Relaxed surfaces of Cu3Ge (Pm-3m)

Miller indices refer to the conventional cell with roughly a = 3.7 Å. A slab's termination, or an adsorbate's site, needn't be the most stable one. Unless it was free, the lattice is the bulk crystal's, which may come from another functional.

A (221) slab (54 Cu and 18 Ge atoms), relaxed in r2SCAN:
72
Lattice="5.194 0 0 0 15.5819 0 0 0 25.158" pbc="T T F"
Cu 1.295 1.037 7.341
Cu 3.899 1.037 7.341
Ge 2.597 14.503 7.514
Ge 0 6.8 7.711
Cu 0 14.58 7.742
Cu 2.597 6.85 7.776
Cu 1.328 12.506 8.332
Cu 3.866 12.506 8.332
Cu 1.27 4.772 8.352
Cu 3.924 4.772 8.352
Ge 2.597 2.715 8.568
Ge 0 10.429 8.741
Cu 0 2.597 8.839
Cu 2.597 10.409 8.906
Cu 1.259 8.275 9.388
Cu 3.935 8.275 9.388
Cu 1.308 0.373 9.644
Cu 3.886 0.373 9.644
Ge 2.597 6.14 10.137
Ge 0 13.792 10.109
Cu 0 6.105 10.22
Cu 2.597 13.859 10.166
Cu 1.307 3.883 10.716
Cu 3.887 3.883 10.716
Cu 1.292 11.673 10.771
Cu 3.902 11.673 10.771
Ge 0 1.729 11.347
Cu 2.597 1.769 11.27
Cu 0 9.519 11.289
Ge 2.597 9.458 11.259
Cu 1.305 7.391 12.006
Cu 3.889 7.391 12.006
Cu 1.305 15.172 12.027
Cu 3.889 15.172 12.027
Ge 0 5.194 12.579
Cu 2.597 5.194 12.579
Cu 0 12.985 12.579
Ge 2.597 12.985 12.579
Cu 1.305 10.798 13.131
Cu 3.889 10.798 13.131
Cu 1.305 2.997 13.152
Cu 3.889 2.997 13.152
Ge 0 8.659 13.811
Cu 0 0.869 13.869
Ge 2.597 0.929 13.899
Cu 2.597 8.619 13.888
Cu 1.307 6.505 14.442
Cu 3.887 6.505 14.442
Cu 1.292 14.297 14.387
Cu 3.902 14.297 14.387
Cu 0 4.283 14.938
Ge 2.597 4.248 15.021
Cu 2.597 12.111 14.992
Ge 0 12.178 15.049
Cu 1.308 10.015 15.514
Cu 3.886 10.015 15.514
Cu 1.259 2.113 15.77
Cu 3.935 2.113 15.77
Cu 0 7.791 16.319
Cu 2.597 15.561 16.252
Ge 0 15.541 16.417
Ge 2.597 7.673 16.59
Cu 1.27 5.616 16.806
Cu 3.924 5.616 16.806
Cu 1.328 13.464 16.826
Cu 3.866 13.464 16.826
Cu 2.597 3.538 17.382
Ge 0 3.587 17.447
Cu 0 11.389 17.416
Ge 2.597 11.467 17.644
Cu 1.295 9.351 17.817
Cu 3.899 9.351 17.817

A (111) slab (15 Cu and 5 Ge atoms), relaxed in r2SCAN:
20
Lattice="5.194 0 0 2.597 4.4981 0 0 0 22.6217" pbc="T T F"
Ge 5.194 2.999 6.933
Cu 1.278 0.738 7.108
Cu 3.916 0.738 7.108
Cu 2.597 3.022 7.108
Ge 2.597 1.499 9.122
Cu 5.194 1.518 9.212
Cu 3.911 3.739 9.212
Cu 6.476 3.739 9.212
Ge 0 0 11.311
Cu 2.597 0 11.311
Cu 1.298 2.249 11.311
Cu 3.895 2.249 11.311
Cu 1.314 0.759 13.409
Cu 3.879 0.759 13.409
Cu 2.597 2.98 13.409
Ge 5.194 2.999 13.499
Cu 5.194 1.476 15.514
Cu 3.875 3.76 15.514
Cu 6.513 3.76 15.514
Ge 2.597 1.499 15.689

A (111) slab with F added as an adsorbate (45 Cu, 1 F and 15 Ge atoms), relaxed in r2SCAN with the first 36 atoms held:
61
Lattice="7.7909 4.4981 0 0 8.9962 0 0 0 22.6217" pbc="T T F"
Ge 0 2.999 5.683
Ge 5.194 2.999 5.683
Ge 2.597 7.497 5.683
Cu 1.278 0.738 5.858
Cu 2.597 3.022 5.858
Cu 1.319 5.236 5.858
Cu 3.875 5.236 5.858
Cu 6.513 5.236 5.858
Cu 0 7.52 5.858
Cu 5.194 7.52 5.858
Cu 3.916 9.734 5.858
Cu 6.472 9.734 5.858
Ge 2.597 1.499 7.872
Ge 0 5.997 7.872
Ge 5.194 5.997 7.872
Cu 0 1.518 7.962
Cu 1.283 3.739 7.962
Cu 3.911 3.739 7.962
Cu 6.476 3.739 7.962
Cu 2.597 6.016 7.962
Cu 1.314 8.237 7.962
Cu 3.879 8.237 7.962
Cu 6.508 8.237 7.962
Cu 5.194 10.514 7.962
Ge 0 0 10.061
Cu 1.298 2.249 10.061
Cu 3.895 2.249 10.061
Cu 0 4.498 10.061
Ge 2.597 4.498 10.061
Cu 5.194 4.498 10.061
Cu 1.298 6.747 10.061
Cu 3.895 6.747 10.061
Cu 6.492 6.747 10.061
Cu 2.597 8.996 10.061
Ge 5.194 8.996 10.061
Cu 6.492 11.245 10.061
Cu 2.623 2.988 12.129
Cu 1.276 5.231 12.129
Cu 3.892 5.275 12.129
Cu 5.168 7.486 12.129
Cu 6.515 9.729 12.129
Cu 3.899 9.773 12.129
Cu 1.323 0.764 12.193
Cu 6.468 5.262 12.193
Cu 0 7.468 12.193
Ge 0 2.966 12.265
Ge 5.222 3.015 12.265
Ge 2.569 7.513 12.265
Cu 0 1.559 14.297
Cu 1.36 3.72 14.256
Cu 6.441 3.719 14.297
Cu 3.889 3.816 14.256
Cu 2.542 5.958 14.256
Cu 1.35 8.217 14.297
Cu 6.431 8.218 14.256
Cu 3.902 8.314 14.256
Cu 5.249 10.457 14.256
Ge 2.733 1.578 14.412
Ge 0 5.841 14.412
Ge 5.058 6.076 14.412
F 0 0 15.637

A (111) slab with F added as an adsorbate (45 Cu, 1 F and 15 Ge atoms), relaxed in r2SCAN with the first 36 atoms held:
61
Lattice="7.7909 4.4981 0 0 8.9962 0 0 0 22.6217" pbc="T T F"
Ge 0 2.999 5.683
Ge 5.194 2.999 5.683
Ge 2.597 7.497 5.683
Cu 1.278 0.738 5.858
Cu 2.597 3.022 5.858
Cu 1.319 5.236 5.858
Cu 3.875 5.236 5.858
Cu 6.513 5.236 5.858
Cu 0 7.52 5.858
Cu 5.194 7.52 5.858
Cu 3.916 9.734 5.858
Cu 6.472 9.734 5.858
Ge 2.597 1.499 7.872
Ge 0 5.997 7.872
Ge 5.194 5.997 7.872
Cu 0 1.518 7.962
Cu 1.283 3.739 7.962
Cu 3.911 3.739 7.962
Cu 6.476 3.739 7.962
Cu 2.597 6.016 7.962
Cu 1.314 8.237 7.962
Cu 3.879 8.237 7.962
Cu 6.508 8.237 7.962
Cu 5.194 10.514 7.962
Ge 0 0 10.061
Cu 1.298 2.249 10.061
Cu 3.895 2.249 10.061
Cu 0 4.498 10.061
Ge 2.597 4.498 10.061
Cu 5.194 4.498 10.061
Cu 1.298 6.747 10.061
Cu 3.895 6.747 10.061
Cu 6.492 6.747 10.061
Cu 2.597 8.996 10.061
Ge 5.194 8.996 10.061
Cu 6.492 11.245 10.061
Cu 3.903 5.252 12.142
Cu 0 7.488 12.142
Cu 3.888 9.75 12.142
Cu 1.312 0.774 12.174
Ge 0 2.999 12.192
Cu 2.583 2.975 12.174
Ge 5.194 2.999 12.223
Cu 1.271 5.247 12.174
Cu 6.479 5.272 12.174
Ge 2.597 7.497 12.223
Cu 5.208 7.473 12.174
Cu 6.52 9.746 12.174
Cu 0 1.401 14.279
Cu 3.875 3.733 14.253
Cu 1.384 3.798 14.279
Cu 6.489 3.774 14.253
Cu 2.573 5.988 14.253
Cu 3.916 8.231 14.253
Cu 1.302 8.272 14.253
Cu 6.407 8.296 14.279
Cu 5.218 10.486 14.253
Ge 5.095 5.941 14.418
Ge 0 6.111 14.418
Ge 2.695 10.439 14.418
F 0 2.999 15.596
